Relaxed structures from a DFT study of these cases:
- a 2-atom Cu cluster on bare Si0.5Ge0.5(100), with buckled dimers (p(2×2))
- a single Cu adatom on bare Si0.5Ge0.5(100), with buckled dimers (p(2×2))
- a 3-atom Cu cluster on bare Si0.5Ge0.5(100), with buckled dimers (p(2×2))
- a 4-atom Cu cluster on bare Si0.5Ge0.5(100), with buckled dimers (p(2×2))
- a 5-atom Cu cluster on bare Si0.5Ge0.5(100), with buckled dimers (p(2×2))
- a 6-atom Cu cluster on bare Si0.5Ge0.5(100), with buckled dimers (p(2×2))

They can include metastable forms and reference structures, such as a clean host or a free molecule. Learned potentials proposed many of the starting structures, and made any amorphous part.

A clean slab (Ge28H16Si28), relaxed in r2SCAN+rVV10 with the first 32 atoms held:
72
Lattice="11.0667 0 0 0 11.0667 0 0 0 28" pbc="T T F"
H 3.598 0.842 2.015
H 9.121 0.841 2.005
H 4.704 1.916 2.021
H 10.257 1.954 2.036
H 0.807 3.582 2.037
H 6.372 3.599 2.016
H 1.93 4.685 2.029
H 7.483 4.721 2.046
H 9.133 6.326 2.044
H 3.584 6.371 2
H 4.724 7.489 2.036
H 10.237 7.505 2.044
H 0.831 9.102 2.049
H 6.342 9.119 2.042
H 1.928 10.234 2.016
H 7.467 10.225 2.018
Ge 2.767 0 2.959
Ge 8.3 0 2.959
Si 0 2.767 2.959
Ge 5.533 2.767 2.959
Ge 2.767 5.533 2.959
Si 8.3 5.533 2.959
Si 0 8.3 2.959
Si 5.533 8.3 2.959
Si 1.383 1.383 4.343
Ge 6.917 1.383 4.343
Si 4.15 4.15 4.343
Ge 9.683 4.15 4.343
Si 1.383 6.917 4.343
Si 6.917 6.917 4.343
Ge 4.15 9.683 4.343
Ge 9.683 9.683 4.343
Si 2.71 2.83 5.671
Si 0.041 5.525 5.702
Ge 5.545 5.516 5.724
Ge 2.772 8.253 5.74
Si 8.242 8.327 5.685
Si 5.539 11.063 5.718
Ge 0.008 0.03 5.764
Ge 8.349 2.715 5.787
Ge 4.093 1.407 6.98
Ge 9.641 6.917 6.971
Si 1.418 9.677 7.047
Si 1.351 4.145 7.137
Si 6.955 4.137 7.056
Si 9.733 1.378 7.239
Ge 4.185 6.901 7.228
Ge 6.889 9.686 7.175
Ge 5.539 2.772 8.406
Si 8.278 5.543 8.352
Ge 11.055 8.317 8.388
Si 2.764 11.054 8.354
Si 0.041 2.765 8.576
Ge 2.73 5.491 8.623
Si 5.54 8.308 8.64
Ge 8.347 11.049 8.653
Si 1.481 1.326 9.837
Si 4.061 9.743 9.844
Ge 9.617 4.205 9.867
Si 7.018 6.88 9.854
Ge 6.991 1.524 10.032
Ge 4.063 3.986 10.043
Ge 1.454 7.081 10.015
Si 9.64 9.505 9.987
Si 4.862 0.708 10.64
Si 6.186 4.838 10.641
Si 0.644 10.355 10.605
Si 10.392 6.307 10.658
Ge 3.113 2.185 11.526
Ge 7.905 3.323 11.538
Ge 8.657 7.816 11.489
Ge 2.4 8.883 11.492

A slab (CuGe28H16Si28, net moment 1 μB), relaxed in r2SCAN+rVV10 with the first 32 atoms held:
73
Lattice="11.0667 0 0 0 11.0667 0 0 0 28" pbc="T T F"
H 3.598 0.842 2.015
H 9.121 0.841 2.006
H 4.704 1.916 2.021
H 10.257 1.954 2.036
H 0.807 3.582 2.037
H 6.372 3.599 2.017
H 1.93 4.685 2.029
H 7.483 4.721 2.046
H 9.133 6.326 2.044
H 3.584 6.371 2
H 4.724 7.488 2.036
H 10.237 7.505 2.044
H 0.831 9.102 2.049
H 6.342 9.119 2.042
H 1.928 10.234 2.017
H 7.467 10.225 2.018
Ge 2.767 0 2.959
Ge 8.3 0 2.959
Si 0 2.767 2.959
Ge 5.533 2.767 2.959
Ge 2.767 5.533 2.959
Si 8.3 5.533 2.959
Si 0 8.3 2.959
Si 5.533 8.3 2.959
Si 1.383 1.383 4.343
Ge 6.917 1.383 4.343
Si 4.15 4.15 4.343
Ge 9.683 4.15 4.343
Si 1.383 6.917 4.343
Si 6.917 6.917 4.343
Ge 4.15 9.683 4.343
Ge 9.683 9.683 4.343
Si 2.717 2.818 5.677
Si 0.055 5.525 5.699
Ge 5.543 5.522 5.726
Ge 2.768 8.255 5.745
Si 8.245 8.316 5.685
Si 5.533 11.063 5.719
Ge 0.012 0.029 5.769
Ge 8.345 2.722 5.78
Ge 4.101 1.401 7
Ge 9.653 6.904 6.964
Si 6.948 4.133 7.052
Si 1.369 4.154 7.134
Si 1.418 9.682 7.066
Si 9.731 1.392 7.223
Ge 4.177 6.905 7.232
Ge 6.878 9.674 7.16
Si 8.271 5.552 8.321
Ge 5.486 2.833 8.406
Ge 11.022 8.331 8.393
Si 2.767 11.049 8.387
Ge 8.327 0.002 8.612
Si 0.058 2.76 8.557
Ge 2.74 5.484 8.644
Si 5.546 8.303 8.639
Ge 9.634 4.196 9.831
Si 6.989 6.822 9.787
Si 1.52 1.393 9.858
Si 4.03 9.679 9.878
Ge 6.874 1.45 9.963
Ge 1.426 7.08 9.989
Si 9.681 9.617 9.965
Ge 4.146 4.044 10.055
Si 0.689 10.436 10.626
Si 4.764 0.668 10.655
Si 10.406 6.259 10.677
Ge 7.679 3.453 11.139
Si 5.941 5.2 11.216
Ge 8.706 7.851 11.315
Ge 3.129 2.265 11.531
Ge 2.359 8.851 11.507
Cu 6.882 6.852 12.345

A slab (CuGe28H16Si28, net moment 1 μB), relaxed in r2SCAN+rVV10 with the first 32 atoms held:
73
Lattice="11.0667 0 0 0 11.0667 0 0 0 28" pbc="T T F"
H 3.598 0.842 2.015
H 9.121 0.841 2.006
H 4.704 1.916 2.021
H 10.257 1.954 2.036
H 0.807 3.582 2.037
H 6.372 3.599 2.017
H 1.93 4.685 2.029
H 7.483 4.721 2.046
H 9.133 6.326 2.044
H 3.584 6.371 2
H 4.724 7.488 2.036
H 10.237 7.505 2.044
H 0.831 9.102 2.049
H 6.342 9.119 2.042
H 1.928 10.234 2.017
H 7.467 10.225 2.018
Ge 2.767 0 2.959
Ge 8.3 0 2.959
Si 0 2.767 2.959
Ge 5.533 2.767 2.959
Ge 2.767 5.533 2.959
Si 8.3 5.533 2.959
Si 0 8.3 2.959
Si 5.533 8.3 2.959
Si 1.383 1.383 4.343
Ge 6.917 1.383 4.343
Si 4.15 4.15 4.343
Ge 9.683 4.15 4.343
Si 1.383 6.917 4.343
Si 6.917 6.917 4.343
Ge 4.15 9.683 4.343
Ge 9.683 9.683 4.343
Si 2.718 2.817 5.677
Si 0.055 5.52 5.695
Ge 5.539 5.525 5.724
Ge 2.764 8.26 5.746
Si 8.25 8.314 5.686
Si 5.538 11.061 5.715
Ge 0.006 0.032 5.767
Ge 8.338 2.729 5.785
Ge 4.101 1.393 6.997
Ge 9.654 6.896 6.967
Si 6.934 4.137 7.061
Si 1.369 4.152 7.138
Si 1.407 9.68 7.066
Si 9.727 1.395 7.229
Ge 4.176 6.909 7.234
Ge 6.885 9.677 7.163
Si 8.264 5.551 8.331
Ge 5.481 2.821 8.407
Ge 11.022 8.319 8.391
Si 2.761 11.047 8.381
Ge 8.328 0.004 8.62
Si 0.058 2.76 8.565
Ge 2.738 5.489 8.642
Si 5.544 8.312 8.643
Ge 9.637 4.216 9.837
Si 6.996 6.835 9.793
Si 1.526 1.385 9.864
Si 4.032 9.699 9.877
Ge 6.871 1.453 9.978
Ge 4.139 4.035 10.045
Ge 1.435 7.085 9.996
Si 9.698 9.615 9.958
Si 0.708 10.423 10.627
Si 4.756 0.688 10.658
Si 10.411 6.281 10.675
Ge 7.686 3.454 11.149
Si 5.942 5.159 11.168
Ge 8.744 7.877 11.335
Ge 3.126 2.269 11.534
Ge 2.377 8.85 11.51
Cu 6.864 6.865 12.234

A slab (CuGe28H16Si28, net moment 1 μB), relaxed in r2SCAN+rVV10 with the first 32 atoms held:
73
Lattice="11.0667 0 0 0 11.0667 0 0 0 28" pbc="T T F"
H 3.598 0.842 2.015
H 9.121 0.841 2.006
H 4.704 1.916 2.021
H 10.257 1.954 2.036
H 0.807 3.582 2.037
H 6.372 3.599 2.017
H 1.93 4.685 2.029
H 7.483 4.721 2.046
H 9.133 6.326 2.044
H 3.584 6.371 2
H 4.724 7.488 2.036
H 10.237 7.505 2.044
H 0.831 9.102 2.049
H 6.342 9.119 2.042
H 1.928 10.234 2.017
H 7.467 10.225 2.018
Ge 2.767 0 2.959
Ge 8.3 0 2.959
Si 0 2.767 2.959
Ge 5.533 2.767 2.959
Ge 2.767 5.533 2.959
Si 8.3 5.533 2.959
Si 0 8.3 2.959
Si 5.533 8.3 2.959
Si 1.383 1.383 4.343
Ge 6.917 1.383 4.343
Si 4.15 4.15 4.343
Ge 9.683 4.15 4.343
Si 1.383 6.917 4.343
Si 6.917 6.917 4.343
Ge 4.15 9.683 4.343
Ge 9.683 9.683 4.343
Si 2.717 2.817 5.671
Si 0.039 5.525 5.701
Ge 5.544 5.519 5.728
Ge 2.758 8.268 5.739
Si 8.251 8.313 5.692
Si 5.552 11.057 5.71
Ge 0.002 0.039 5.764
Ge 8.341 2.723 5.792
Ge 4.112 1.391 6.974
Ge 9.652 6.908 6.995
Si 1.347 4.136 7.124
Si 6.949 4.146 7.074
Si 1.399 9.68 7.055
Si 9.723 1.386 7.243
Ge 4.178 6.918 7.218
Ge 6.905 9.691 7.176
Si 2.757 0 8.332
Ge 5.513 2.779 8.405
Si 8.278 5.54 8.382
Ge 11 8.373 8.397
Si 0.045 2.767 8.575
Ge 2.713 5.508 8.591
Si 5.555 8.302 8.634
Ge 8.348 11.053 8.67
Si 1.463 1.283 9.775
Si 4.085 9.761 9.82
Ge 9.592 4.16 9.903
Si 7.06 6.936 9.884
Ge 6.97 1.535 10.015
Ge 4.133 4.1 10.01
Ge 1.333 7.006 9.961
Si 9.697 9.562 10.003
Si 4.878 0.695 10.663
Si 6.258 4.904 10.672
Si 10.286 6.284 10.679
Ge 2.171 9.009 11.098
Si 0.38 10.665 11.114
Ge 3.202 2.26 11.364
Ge 8.665 7.895 11.499
Ge 7.888 3.291 11.56
Cu 1.3 1.269 12.232

A clean slab (Ge28H16Si28), relaxed in PBEsol with the first 32 atoms held:
72
Lattice="11.0667 0 0 0 11.0667 0 0 0 28" pbc="T T F"
H 3.598 0.842 2.015
H 9.121 0.841 2.005
H 4.704 1.916 2.021
H 10.257 1.954 2.036
H 0.807 3.582 2.037
H 6.372 3.599 2.016
H 1.93 4.685 2.029
H 7.483 4.721 2.046
H 9.133 6.326 2.044
H 3.584 6.371 2
H 4.724 7.489 2.036
H 10.237 7.505 2.044
H 0.831 9.102 2.049
H 6.342 9.119 2.042
H 1.928 10.234 2.016
H 7.467 10.225 2.018
Ge 2.767 0 2.959
Ge 8.3 0 2.959
Si 0 2.767 2.959
Ge 5.533 2.767 2.959
Ge 2.767 5.533 2.959
Si 8.3 5.533 2.959
Si 0 8.3 2.959
Si 5.533 8.3 2.959
Si 1.383 1.383 4.343
Ge 6.917 1.383 4.343
Si 4.15 4.15 4.343
Ge 9.683 4.15 4.343
Si 1.383 6.917 4.343
Si 6.917 6.917 4.343
Ge 4.15 9.683 4.343
Ge 9.683 9.683 4.343
Si 2.707 2.838 5.665
Si 0.043 5.524 5.698
Ge 5.55 5.507 5.727
Ge 2.772 8.249 5.746
Si 8.239 8.332 5.681
Si 5.537 11.063 5.717
Ge 0.012 0.024 5.769
Ge 8.35 2.713 5.795
Ge 4.063 1.385 6.972
Ge 9.611 6.888 6.96
Si 6.928 4.105 7.076
Si 1.358 4.157 7.132
Si 1.392 9.645 7.063
Si 9.748 1.384 7.239
Ge 4.199 6.904 7.228
Ge 6.897 9.699 7.174
Ge 5.501 2.734 8.43
Si 8.251 5.523 8.357
Ge 11.016 8.277 8.402
Si 2.738 11.033 8.354
Si 0.057 2.778 8.566
Ge 2.74 5.503 8.626
Si 5.554 8.319 8.634
Ge 8.365 11.061 8.656
Si 1.495 1.349 9.834
Ge 9.66 4.254 9.841
Si 4.102 9.791 9.816
Si 7.034 6.907 9.855
Ge 1.528 7.132 10.044
Si 9.64 9.507 9.998
Ge 7.066 1.57 10.063
Ge 4.058 3.993 10.066
Si 4.898 0.787 10.579
Si 6.214 4.843 10.589
Si 10.424 6.397 10.591
Si 0.671 10.358 10.554
Ge 3.121 2.179 11.55
Ge 7.956 3.4 11.548
Ge 8.664 7.825 11.518
Ge 2.455 8.962 11.504

A slab (CuGe28H16Si28, net moment 1 μB), relaxed in PBEsol with the first 32 atoms held:
73
Lattice="11.0667 0 0 0 11.0667 0 0 0 28" pbc="T T F"
H 3.598 0.842 2.015
H 9.121 0.841 2.006
H 4.704 1.916 2.021
H 10.257 1.954 2.036
H 0.807 3.582 2.037
H 6.372 3.599 2.017
H 1.93 4.685 2.029
H 7.483 4.721 2.046
H 9.133 6.326 2.044
H 3.584 6.371 2
H 4.724 7.488 2.036
H 10.237 7.505 2.044
H 0.831 9.102 2.049
H 6.342 9.119 2.042
H 1.928 10.234 2.017
H 7.467 10.225 2.018
Ge 2.767 0 2.959
Ge 8.3 0 2.959
Si 0 2.767 2.959
Ge 5.533 2.767 2.959
Ge 2.767 5.533 2.959
Si 8.3 5.533 2.959
Si 0 8.3 2.959
Si 5.533 8.3 2.959
Si 1.383 1.383 4.343
Ge 6.917 1.383 4.343
Si 4.15 4.15 4.343
Ge 9.683 4.15 4.343
Si 1.383 6.917 4.343
Si 6.917 6.917 4.343
Ge 4.15 9.683 4.343
Ge 9.683 9.683 4.343
Si 2.715 2.818 5.664
Si 0.041 5.525 5.695
Ge 5.549 5.512 5.728
Ge 2.755 8.269 5.746
Si 8.25 8.314 5.688
Si 5.551 11.057 5.707
Ge 0.006 0.036 5.767
Ge 8.342 2.721 5.802
Ge 4.101 1.384 6.969
Ge 9.651 6.905 6.989
Si 1.342 4.131 7.111
Si 6.944 4.14 7.09
Si 1.392 9.678 7.073
Si 9.73 1.38 7.246
Ge 4.18 6.91 7.215
Ge 6.906 9.693 7.168
Si 2.756 11.063 8.343
Ge 5.498 2.768 8.419
Si 8.28 5.541 8.383
Ge 10.996 8.362 8.416
Si 0.049 2.767 8.569
Ge 2.711 5.494 8.577
Si 5.567 8.291 8.617
Ge 8.353 11.047 8.669
Si 1.477 1.304 9.779
Si 4.119 9.76 9.8
Ge 9.591 4.148 9.896
Si 7.077 6.952 9.876
Ge 6.998 1.549 10.018
Ge 4.117 4.098 10.023
Ge 1.346 6.983 9.975
Si 9.664 9.532 10.015
Si 4.888 0.709 10.609
Si 6.269 4.899 10.606
Si 10.266 6.298 10.626
Ge 2.174 9.033 11.034
Si 0.378 10.658 11.048
Ge 3.205 2.242 11.383
Ge 8.652 7.879 11.541
Ge 7.879 3.319 11.565
Cu 1.388 1.129 12.274

A clean slab (Ge28H16Si28), relaxed in rev-vdW-DF2 with the first 32 atoms held:
72
Lattice="11.0667 0 0 0 11.0667 0 0 0 28" pbc="T T F"
H 3.598 0.842 2.015
H 9.121 0.841 2.005
H 4.704 1.916 2.021
H 10.257 1.954 2.036
H 0.807 3.582 2.037
H 6.372 3.599 2.016
H 1.93 4.685 2.029
H 7.483 4.721 2.046
H 9.133 6.326 2.044
H 3.584 6.371 2
H 4.724 7.489 2.036
H 10.237 7.505 2.044
H 0.831 9.102 2.049
H 6.342 9.119 2.042
H 1.928 10.234 2.016
H 7.467 10.225 2.018
Ge 2.767 0 2.959
Ge 8.3 0 2.959
Si 0 2.767 2.959
Ge 5.533 2.767 2.959
Ge 2.767 5.533 2.959
Si 8.3 5.533 2.959
Si 0 8.3 2.959
Si 5.533 8.3 2.959
Si 1.383 1.383 4.343
Ge 6.917 1.383 4.343
Si 4.15 4.15 4.343
Ge 9.683 4.15 4.343
Si 1.383 6.917 4.343
Si 6.917 6.917 4.343
Ge 4.15 9.683 4.343
Ge 9.683 9.683 4.343
Si 5.537 -0.001 5.738
Si 2.711 2.833 5.684
Si 0.048 5.526 5.716
Ge 5.55 5.508 5.745
Si 8.242 8.323 5.702
Ge 0.011 0.03 5.79
Ge 8.347 2.716 5.822
Ge 2.764 8.252 5.768
Ge 4.088 1.407 7.025
Ge 9.638 6.905 7.011
Si 6.946 4.132 7.117
Si 1.408 9.671 7.103
Si 1.351 4.145 7.157
Ge 6.89 9.687 7.207
Si 9.742 1.382 7.28
Ge 4.192 6.901 7.268
Si 8.271 5.54 8.411
Si 2.759 11.046 8.408
Ge 5.533 2.765 8.506
Ge 11.046 8.306 8.474
Si 0.052 2.769 8.614
Ge 2.726 5.486 8.675
Si 5.545 8.312 8.693
Ge 8.357 11.051 8.711
Si 1.475 1.323 9.891
Ge 9.639 4.221 9.928
Si 7.013 6.88 9.915
Si 4.082 9.765 9.897
Ge 1.506 7.1 10.129
Si 9.618 9.499 10.084
Ge 7.045 1.54 10.154
Ge 4.026 3.982 10.164
Si 4.882 0.733 10.72
Si 6.179 4.837 10.725
Si 10.409 6.344 10.735
Si 0.638 10.352 10.681
Ge 8.622 7.818 11.627
Ge 2.452 8.927 11.634
Ge 3.073 2.157 11.669
Ge 7.948 3.363 11.69

A slab (CuGe28H16Si28, net moment 1 μB), relaxed in rev-vdW-DF2 with the first 32 atoms held:
73
Lattice="11.0667 0 0 0 11.0667 0 0 0 28" pbc="T T F"
H 3.598 0.842 2.015
H 9.121 0.841 2.006
H 4.704 1.916 2.021
H 10.257 1.954 2.036
H 0.807 3.582 2.037
H 6.372 3.599 2.017
H 1.93 4.685 2.029
H 7.483 4.721 2.046
H 9.133 6.326 2.044
H 3.584 6.371 2
H 4.724 7.488 2.036
H 10.237 7.505 2.044
H 0.831 9.102 2.049
H 6.342 9.119 2.042
H 1.928 10.234 2.017
H 7.467 10.225 2.018
Ge 2.767 0 2.959
Ge 8.3 0 2.959
Si 0 2.767 2.959
Ge 5.533 2.767 2.959
Ge 2.767 5.533 2.959
Si 8.3 5.533 2.959
Si 0 8.3 2.959
Si 5.533 8.3 2.959
Si 1.383 1.383 4.343
Ge 6.917 1.383 4.343
Si 4.15 4.15 4.343
Ge 9.683 4.15 4.343
Si 1.383 6.917 4.343
Si 6.917 6.917 4.343
Ge 4.15 9.683 4.343
Ge 9.683 9.683 4.343
Si 2.715 2.821 5.681
Si 0.044 5.529 5.714
Ge 5.551 5.508 5.748
Si 8.252 8.309 5.708
Si 5.553 11.06 5.731
Ge 0.006 0.038 5.792
Ge 8.339 2.723 5.829
Ge 2.753 8.263 5.764
Ge 4.105 1.393 7.012
Ge 9.657 6.907 7.035
Si 1.341 4.133 7.14
Si 6.941 4.14 7.139
Si 1.394 9.67 7.106
Ge 6.912 9.694 7.207
Si 9.731 1.388 7.287
Ge 4.186 6.912 7.255
Si 8.277 5.542 8.437
Si 2.749 11.062 8.379
Ge 5.494 2.779 8.508
Ge 10.998 8.371 8.492
Si 0.052 2.774 8.614
Ge 2.708 5.495 8.636
Si 5.565 8.301 8.676
Ge 8.366 11.05 8.738
Si 1.464 1.294 9.831
Si 7.065 6.945 9.939
Si 4.113 9.772 9.86
Ge 9.603 4.168 9.968
Ge 7.011 1.548 10.127
Ge 4.081 4.099 10.148
Ge 1.376 7.005 10.077
Si 9.691 9.562 10.12
Si 4.895 0.701 10.742
Si 6.232 4.917 10.746
Si 10.299 6.305 10.767
Ge 2.212 9.044 11.211
Si 0.389 10.727 11.194
Ge 3.11 2.204 11.489
Ge 8.632 7.9 11.648
Ge 7.897 3.334 11.7
Cu 1.339 1.1 12.621

A slab (Cu2Ge28H16Si28), relaxed in r2SCAN+rVV10 with the first 32 atoms held:
74
Lattice="11.0667 0 0 0 11.0667 0 0 0 28" pbc="T T F"
H 3.598 0.842 2.015
H 9.121 0.841 2.006
H 4.704 1.916 2.021
H 10.257 1.954 2.036
H 0.807 3.582 2.037
H 6.372 3.599 2.017
H 1.93 4.685 2.029
H 7.483 4.721 2.046
H 9.133 6.326 2.044
H 3.584 6.371 2
H 4.724 7.488 2.036
H 10.237 7.505 2.044
H 0.831 9.102 2.049
H 6.342 9.119 2.042
H 1.928 10.234 2.017
H 7.467 10.225 2.018
Ge 2.767 0 2.959
Ge 8.3 0 2.959
Si 0 2.767 2.959
Ge 5.533 2.767 2.959
Ge 2.767 5.533 2.959
Si 8.3 5.533 2.959
Si 0 8.3 2.959
Si 5.533 8.3 2.959
Si 1.383 1.383 4.343
Ge 6.917 1.383 4.343
Si 4.15 4.15 4.343
Ge 9.683 4.15 4.343
Si 1.383 6.917 4.343
Si 6.917 6.917 4.343
Ge 4.15 9.683 4.343
Ge 9.683 9.683 4.343
Si 2.72 2.823 5.676
Si 0.039 5.537 5.707
Ge 5.54 5.524 5.727
Ge 2.77 8.254 5.74
Si 8.242 8.309 5.695
Si 5.543 11.054 5.717
Ge 0.015 0.029 5.765
Ge 8.344 2.723 5.781
Ge 4.092 1.379 6.984
Ge 9.661 6.931 7.004
Si 1.379 4.175 7.123
Si 6.957 4.153 7.053
Si 1.414 9.667 7.051
Si 9.726 1.385 7.218
Ge 4.183 6.911 7.233
Ge 6.862 9.65 7.177
Ge 5.521 2.792 8.379
Si 8.282 5.538 8.366
Ge 11.029 8.365 8.42
Si 2.777 11.027 8.354
Si 0.072 2.782 8.507
Ge 8.331 11.021 8.594
Ge 2.717 5.557 8.659
Si 5.509 8.284 8.697
Si 1.461 1.308 9.707
Ge 9.665 4.176 9.83
Ge 6.935 1.456 9.926
Si 7.066 6.89 9.911
Si 3.951 9.664 9.924
Ge 4.167 4.083 10.037
Si 9.666 9.58 9.952
Ge 1.415 7.155 10.057
Si 4.843 0.604 10.631
Si 10.373 6.3 10.652
Si 6.308 4.845 10.804
Si 0.279 10.813 11.058
Ge 3.194 2.22 11.327
Ge 8.054 3.112 11.424
Ge 8.701 7.885 11.47
Ge 2.199 9.02 11.632
Cu 9.82 1.419 11.923
Cu 1.129 1.543 12.158

A slab (Cu2Ge28H16Si28), relaxed in r2SCAN+rVV10 with the first 32 atoms held:
74
Lattice="11.0667 0 0 0 11.0667 0 0 0 28" pbc="T T F"
H 3.598 0.842 2.015
H 9.121 0.841 2.006
H 4.704 1.916 2.021
H 10.257 1.954 2.036
H 0.807 3.582 2.037
H 6.372 3.599 2.017
H 1.93 4.685 2.029
H 7.483 4.721 2.046
H 9.133 6.326 2.044
H 3.584 6.371 2
H 4.724 7.488 2.036
H 10.237 7.505 2.044
H 0.831 9.102 2.049
H 6.342 9.119 2.042
H 1.928 10.234 2.017
H 7.467 10.225 2.018
Ge 2.767 0 2.959
Ge 8.3 0 2.959
Si 0 2.767 2.959
Ge 5.533 2.767 2.959
Ge 2.767 5.533 2.959
Si 8.3 5.533 2.959
Si 0 8.3 2.959
Si 5.533 8.3 2.959
Si 1.383 1.383 4.343
Ge 6.917 1.383 4.343
Si 4.15 4.15 4.343
Ge 9.683 4.15 4.343
Si 1.383 6.917 4.343
Si 6.917 6.917 4.343
Ge 4.15 9.683 4.343
Ge 9.683 9.683 4.343
Si 5.534 -0.001 5.718
Si 2.714 2.825 5.672
Si 0.053 5.514 5.703
Ge 5.543 5.51 5.723
Ge 2.76 8.259 5.743
Si 8.248 8.32 5.682
Ge 0.002 0.039 5.76
Ge 8.348 2.73 5.792
Ge 4.104 1.424 6.99
Ge 9.654 6.906 6.965
Si 6.943 4.137 7.076
Si 1.417 9.704 7.05
Si 9.755 1.41 7.24
Si 1.355 4.132 7.152
Ge 4.149 6.868 7.219
Ge 6.893 9.68 7.158
Si 8.28 5.557 8.349
Si 2.756 0.015 8.35
Ge 5.573 2.741 8.43
Ge 0.007 8.304 8.365
Ge 8.355 0.015 8.6
Si 0.065 2.779 8.633
Si 5.502 8.29 8.579
Ge 2.748 5.417 8.669
Si 4.076 9.769 9.729
Si 6.964 6.883 9.803
Si 1.567 1.366 9.917
Ge 9.563 4.207 9.919
Si 9.677 9.562 9.887
Ge 6.957 1.469 9.986
Ge 1.346 6.985 10.012
Ge 4.102 3.895 10.108
Si 6.206 4.815 10.63
Si 0.65 10.423 10.597
Si 10.276 6.301 10.823
Si 5.207 0.27 11.098
Ge 2.305 8.837 11.314
Ge 8.505 7.996 11.356
Ge 7.863 3.256 11.52
Ge 3.297 2.026 11.651
Cu 6.745 9.663 11.916
Cu 4.368 9.502 12.152

A slab (Cu2Ge28H16Si28), relaxed in r2SCAN+rVV10 with the first 32 atoms held:
74
Lattice="11.0667 0 0 0 11.0667 0 0 0 28" pbc="T T F"
H 3.598 0.842 2.015
H 9.121 0.841 2.006
H 4.704 1.916 2.021
H 10.257 1.954 2.036
H 0.807 3.582 2.037
H 6.372 3.599 2.017
H 1.93 4.685 2.029
H 7.483 4.721 2.046
H 9.133 6.326 2.044
H 3.584 6.371 2
H 4.724 7.488 2.036
H 10.237 7.505 2.044
H 0.831 9.102 2.049
H 6.342 9.119 2.042
H 1.928 10.234 2.017
H 7.467 10.225 2.018
Ge 2.767 0 2.959
Ge 8.3 0 2.959
Si 0 2.767 2.959
Ge 5.533 2.767 2.959
Ge 2.767 5.533 2.959
Si 8.3 5.533 2.959
Si 0 8.3 2.959
Si 5.533 8.3 2.959
Si 1.383 1.383 4.343
Ge 6.917 1.383 4.343
Si 4.15 4.15 4.343
Ge 9.683 4.15 4.343
Si 1.383 6.917 4.343
Si 6.917 6.917 4.343
Ge 4.15 9.683 4.343
Ge 9.683 9.683 4.343
Si 5.542 0.002 5.716
Si 2.712 2.814 5.677
Si 0.048 5.516 5.699
Ge 5.549 5.515 5.724
Ge 2.764 8.26 5.736
Si 8.252 8.321 5.689
Ge 11.063 0.043 5.763
Ge 8.346 2.719 5.789
Ge 4.114 1.414 7.001
Ge 9.645 6.892 6.975
Si 1.407 9.694 7.038
Si 1.329 4.113 7.138
Si 6.95 4.128 7.066
Ge 4.178 6.906 7.212
Ge 6.923 9.721 7.165
Si 9.728 1.39 7.253
Si 2.768 11.045 8.349
Ge 5.505 2.814 8.432
Si 8.296 5.519 8.355
Ge 11.03 8.345 8.362
Si 0.021 2.745 8.632
Ge 2.718 5.46 8.57
Si 5.575 8.326 8.574
Ge 8.326 0.058 8.702
Si 6.996 6.854 9.731
Si 4.104 9.727 9.797
Si 1.535 1.317 9.887
Ge 1.391 7.019 9.902
Ge 4.094 4.043 9.996
Ge 9.515 4.132 9.961
Si 9.724 9.593 9.992
Ge 6.937 1.608 10.1
Si 4.828 0.717 10.631
Si 10.377 6.208 10.656
Si 0.76 10.34 10.747
Si 5.825 5.295 11.102
Ge 8.752 7.839 11.33
Ge 2.546 8.678 11.37
Ge 3.15 2.249 11.509
Ge 7.699 3.476 11.681
Cu 4.298 6.985 11.903
Cu 6.677 7.148 12.123

A slab (Cu2Ge28H16Si28), relaxed in r2SCAN+rVV10 with the first 32 atoms held:
74
Lattice="11.0667 0 0 0 11.0667 0 0 0 28" pbc="T T F"
H 3.598 0.842 2.015
H 9.121 0.841 2.006
H 4.704 1.916 2.021
H 10.257 1.954 2.036
H 0.807 3.582 2.037
H 6.372 3.599 2.017
H 1.93 4.685 2.029
H 7.483 4.721 2.046
H 9.133 6.326 2.044
H 3.584 6.371 2
H 4.724 7.488 2.036
H 10.237 7.505 2.044
H 0.831 9.102 2.049
H 6.342 9.119 2.042
H 1.928 10.234 2.017
H 7.467 10.225 2.018
Ge 2.767 0 2.959
Ge 8.3 0 2.959
Si 0 2.767 2.959
Ge 5.533 2.767 2.959
Ge 2.767 5.533 2.959
Si 8.3 5.533 2.959
Si 0 8.3 2.959
Si 5.533 8.3 2.959
Si 1.383 1.383 4.343
Ge 6.917 1.383 4.343
Si 4.15 4.15 4.343
Ge 9.683 4.15 4.343
Si 1.383 6.917 4.343
Si 6.917 6.917 4.343
Ge 4.15 9.683 4.343
Ge 9.683 9.683 4.343
Si 5.532 0.001 5.722
Si 2.719 2.816 5.681
Si 0.059 5.505 5.703
Ge 5.538 5.521 5.714
Ge 2.747 8.272 5.737
Si 8.267 8.298 5.689
Ge 0.014 0.033 5.763
Ge 8.335 2.742 5.783
Ge 4.102 1.407 7.012
Ge 9.667 6.89 6.972
Si 6.932 4.152 7.062
Si 1.425 9.704 7.074
Ge 6.895 9.665 7.146
Si 9.773 1.446 7.207
Si 1.363 4.128 7.16
Ge 4.108 6.852 7.197
Si 8.287 5.539 8.343
Ge 5.569 2.764 8.411
Ge 0.001 8.296 8.369
Si 2.787 11.049 8.4
Ge 8.443 0.075 8.627
Si 0.072 2.777 8.64
Si 5.442 8.22 8.616
Ge 2.721 5.437 8.691
Cu 6.351 10.212 9.541
Si 6.969 6.849 9.796
Si 1.547 1.332 9.927
Ge 9.579 4.221 9.918
Si 9.724 9.574 9.905
Si 4.027 9.741 9.881
Ge 6.907 1.538 10.008
Ge 1.39 7.063 10.049
Ge 4.101 3.907 10.104
Si 0.734 10.349 10.637
Si 6.216 4.797 10.657
Si 10.316 6.329 10.792
Si 5.265 0.211 11.336
Ge 8.512 7.999 11.332
Ge 2.424 8.816 11.518
Ge 3.309 2.014 11.623
Ge 7.897 3.265 11.561
Cu 6.825 9.668 11.969
